Relaxed surfaces of MoBrIn7Sn4Zn4Sb15 (P1)

Miller indices refer to the conventional cell with roughly a = 9.1 Å, b = 9.0 Å, c = 12.7 Å, alpha = 90.9°, beta = 89.9°, gamma = 92.2°. A slab's termination, or an adsorbate's site, needn't be the most stable one. Unless it was free, the lattice is the bulk crystal's, which may come from another functional.

A (010) slab (2 Br, 14 In, 2 Mo, 30 Sb, 8 Sn and 8 Zn atoms, net moment 6 μB), relaxed in r2SCAN with the first 32 atoms held:
64
Lattice="9.1197 0 0 0.0177 12.667 0 0 0 31.2578" pbc="T T F"
Sb 2.383 4.684 11.846
In 0.135 6.33 12.102
In 4.631 6.308 12.135
Sb 7.245 11.189 12.057
In 4.777 12.582 12.114
Sb 6.954 4.696 12.306
Sb 2.223 11.288 12.263
Mo 0.166 0.438 12.728
Sn 1.924 2.664 13.794
Sb 4.496 1.616 14.323
Zn 2.162 9.541 14.309
Sn 6.814 9.496 14.337
Sb 0.062 7.939 14.4
Sb 4.365 8.01 14.353
Zn 6.387 3.359 14.488
Br 8.08 1.164 14.938
Sb 2.036 4.308 16.32
In 4.227 6.192 16.579
In 9.061 6.173 16.602
Sb 2.12 10.967 16.55
In 4.391 12.664 16.616
Sb 6.655 4.683 16.699
Sb 6.512 10.803 16.833
In 8.843 12.255 17.212
Zn 2.057 3.105 18.672
Sb 4.216 1.534 18.938
Sb 8.8 7.842 18.864
Sb 4.382 7.853 18.921
Sn 6.638 2.975 18.991
Zn 6.606 9.331 19.026
Sn 2.02 9.45 18.974
Sb 9.092 1.476 19.27
Sb 2.421 4.445 7.198
Sb 6.982 10.814 7.319
Sb 2.376 10.856 7.409
Sb 6.958 4.456 7.511
In 0.224 5.855 8.112
In 4.751 12.23 8.123
In 4.586 5.889 8.21
In 0.047 12.215 8.281
Zn 2.33 3.301 9.59
Sb 9.058 8.03 9.848
Zn 6.983 9.75 9.768
Sb 4.501 1.689 9.903
Sb 4.811 8.114 9.938
Sn 2.337 9.565 9.932
Sn 6.979 3.064 9.979
Sb 0.316 1.571 10.227
Sb 2.06 4.572 20.913
Sb 6.929 11.142 21.023
Sb 6.598 4.632 21.286
In 4.286 6.278 21.28
In 8.939 6.273 21.261
Sb 1.952 11.115 21.273
In 4.448 12.5 21.271
Mo 9.036 0.242 21.68
Sn 1.96 2.086 22.28
Zn 5.947 2.76 22.92
Zn 1.985 9.005 22.886
Sn 6.645 9.042 22.853
Sb 8.954 7.717 23.72
Sb 4.245 7.848 23.671
Sb 4.127 1.22 23.799
Br 8.009 1.421 23.77

A (010) slab (2 Br, 14 In, 2 Mo, 30 Sb, 8 Sn and 8 Zn atoms, net moment 4.4 μB), relaxed in r2SCAN with the first 32 atoms held:
64
Lattice="9.1197 0 0 0.0177 12.667 0 0 0 32.1908" pbc="T T F"
Sb 0.303 1.623 11.622
Sb 2.383 4.684 13.229
Sb 7.245 11.189 13.44
In 0.135 6.33 13.485
In 4.631 6.308 13.518
In 4.777 12.582 13.497
Sb 2.223 11.288 13.646
Sb 6.954 4.696 13.688
Mo 0.166 0.438 14.111
Sn 1.924 2.664 15.176
Sb 4.496 1.616 15.705
Sb 4.365 8.01 15.736
Zn 2.162 9.541 15.691
Sn 6.814 9.496 15.719
Sb 0.062 7.939 15.783
Zn 6.387 3.359 15.871
Br 8.08 1.164 16.32
Sb 2.036 4.308 17.703
Sb 2.12 10.967 17.933
In 4.227 6.192 17.961
In 9.061 6.173 17.984
In 4.391 12.664 17.998
Sb 6.655 4.683 18.081
Sb 6.512 10.803 18.216
In 8.843 12.255 18.595
Zn 2.057 3.105 20.054
Sb 8.8 7.842 20.247
Sb 4.216 1.534 20.32
Sb 4.382 7.853 20.304
Sn 6.638 2.975 20.373
Zn 6.606 9.331 20.408
Sn 2.02 9.45 20.356
Br 0.224 1.748 7.43
Sb 2.448 4.479 8.591
Sb 2.41 10.899 8.799
Sb 7.1 10.913 8.837
Sb 6.917 4.501 8.874
In 0.186 12.612 9.257
In 0.212 5.847 9.484
In 4.791 12.25 9.468
In 4.582 5.964 9.636
Zn 2.344 3.313 10.95
Sb 9.063 8.03 11.233
Zn 6.987 9.746 11.167
Sb 4.503 1.693 11.285
Sn 6.969 3.102 11.326
Sn 2.317 9.609 11.295
Sb 4.794 8.168 11.373
Sb 9.099 1.532 20.59
Sb 2.074 4.468 22.356
Sb 6.951 11.117 22.393
Sb 6.647 4.676 22.639
In 4.267 6.259 22.644
In 9.047 6.285 22.642
Sb 2 11.102 22.688
In 4.466 12.555 22.663
Mo 9.044 0.157 22.914
Sn 1.715 2.032 23.82
Zn 5.49 3.003 24.155
Sn 6.692 9.024 24.237
Zn 2.023 8.985 24.288
Sb 4.287 7.829 25.046
Sb 8.992 7.7 25.115
Sb 4.075 1.216 25.196

A (100) slab (2 Br, 14 In, 2 Mo, 30 Sb, 8 Sn and 8 Zn atoms, net moment 4 μB), relaxed in r2SCAN with the first 30 atoms held:
64
Lattice="9.0375 0 0 0.2061 12.6653 0 0 0 30.7931" pbc="T T F"
In 5.096 0.33 11.918
Sb 6.82 4.715 11.941
In 9.109 6.337 12.15
In 4.577 6.42 12.121
Sb 2.344 4.691 12.158
Mo 0.791 12.218 12.212
Sb 7.318 11.073 12.256
Sn 1.755 9.974 14.005
Sb 0.075 1.375 14.235
Sb 4.249 8.289 14.207
Sb 4.368 1.626 14.29
Zn 2.15 3.088 14.252
Sn 6.818 3.103 14.281
Zn 6.618 9.453 14.316
Sb 8.797 7.984 14.389
In 4.397 6.398 16.404
Sb 2.138 4.617 16.457
Sb 6.83 11.017 16.485
Sb 6.705 4.699 16.641
In 8.977 6.354 16.644
Sb 2.207 11.01 16.596
In 4.529 12.591 16.56
In 8.849 0.081 16.78
Zn 2.274 9.263 18.489
Sb 4.492 1.782 18.69
Sb 4.452 7.903 18.836
Sn 2.008 3.129 18.902
Zn 6.704 3.218 18.865
Sn 6.77 9.574 18.906
Sb 9.089 7.962 18.974
Sb 2.437 11.014 6.828
Sb 7.172 4.369 7.218
Sb 2.482 4.457 7.323
Sb 7.05 10.847 7.269
In 4.679 12.237 7.928
In 4.916 5.739 8.061
In 0.218 5.956 8.07
In 0.305 12.278 8.114
Zn 2.553 9.418 8.899
Sb 4.845 1.817 9.577
Zn 7.092 3.318 9.661
Sb 4.651 7.996 9.712
Sn 2.322 3.097 9.815
Sn 7.053 9.57 9.788
Sb 0.434 8.085 9.87
Sb 9.021 1.476 10.225
Br 3.031 11.43 11.046
Sb 8.714 1.463 19.21
Br 2.668 11.531 20.256
In 4.803 0.509 21.147
Sb 6.465 4.632 21.107
Sb 2 4.725 21.246
Mo 0.379 12.164 21.202
In 4.256 6.468 21.314
Sb 6.919 11.1 21.308
In 8.672 6.369 21.368
Sn 1.052 9.623 22.54
Zn 2.535 2.68 22.767
Zn 6.061 9.059 22.848
Sb 0.145 1.286 22.982
Sb 3.59 8.329 23.363
Sn 6.75 3.088 23.529
Sb 8.256 7.867 23.74
Sb 4.464 1.324 23.785

A (10-1) slab (2 Br, 14 In, 2 Mo, 30 Sb, 8 Sn and 8 Zn atoms, net moment 5.2 μB), relaxed in r2SCAN with the first 32 atoms held:
64
Lattice="9.0375 0 0 0.5403 15.6094 0 0 0 27.3496" pbc="T T F"
Sb 6.83 6.34 11.416
Sb 9.319 10.108 11.354
Sb 7.026 14.159 11.442
Sb 4.452 2.439 11.507
Sb 2.207 6.269 11.502
Sb 4.574 10.281 11.545
Sb 2.551 14.013 11.604
Sb 9.089 2.406 11.653
Zn 2.274 3.746 12.018
In 4.529 7.575 12.396
Zn 2.356 11.489 12.368
Sn 7.024 11.485 12.401
Sn 6.77 3.755 12.538
In 4.783 15.439 12.584
In 9.315 15.354 12.558
In 9.055 7.572 12.665
Br 2.697 4.522 14.685
Sb 2.344 11.443 15.051
Sb 4.698 7.838 15.209
Sb 6.911 11.402 15.249
Sb 9.003 15.384 15.339
Sb 3.915 0.128 15.368
Sb 6.984 3.528 15.41
Sb 8.931 7.262 15.48
Mo 0.457 4.483 16.042
In 4.603 12.92 16.048
Zn 6.283 1.01 16.136
Sn 1.421 1.614 16.188
Sn 2.214 8.807 16.167
Zn 6.91 8.901 16.19
In 9.183 12.744 16.218
In 4.968 5.286 16.257
Sb 3.366 5.911 7.291
Br 2.495 10.061 7.273
Sb 4.487 13.422 7.396
Sb 1.199 1.315 7.453
In 3.28 3.188 8.114
Zn 5.703 6.812 8.098
Sb 6.953 9.215 8.086
Sb 8.779 12.742 8.38
Mo 9.356 10.111 8.642
In 4.863 11.01 8.735
Sb 7.929 5.514 8.817
Sn 2.167 14.345 8.776
Sb 5.557 1.594 8.933
Sn 1.296 7.238 8.93
Zn 6.397 14.376 8.879
In 8.241 2.657 8.968
Sb 8.759 5.088 18.701
Sb 6.487 0.815 18.856
Sb 6.73 8.607 18.873
Sb 1.844 0.879 19.04
Sb 4.362 5.07 19.023
Sb 4.69 12.94 18.953
Sb 2.242 8.711 19.083
Sb 9.045 12.905 19.1
In 4.214 2.309 19.216
Zn 2.012 6.094 19.232
Zn 2.356 13.913 19.336
In 4.564 10.228 19.368
In 8.947 10.176 19.406
In 8.648 2.454 19.518
Sn 6.715 6.164 20.451
Sn 6.834 14.1 20.571
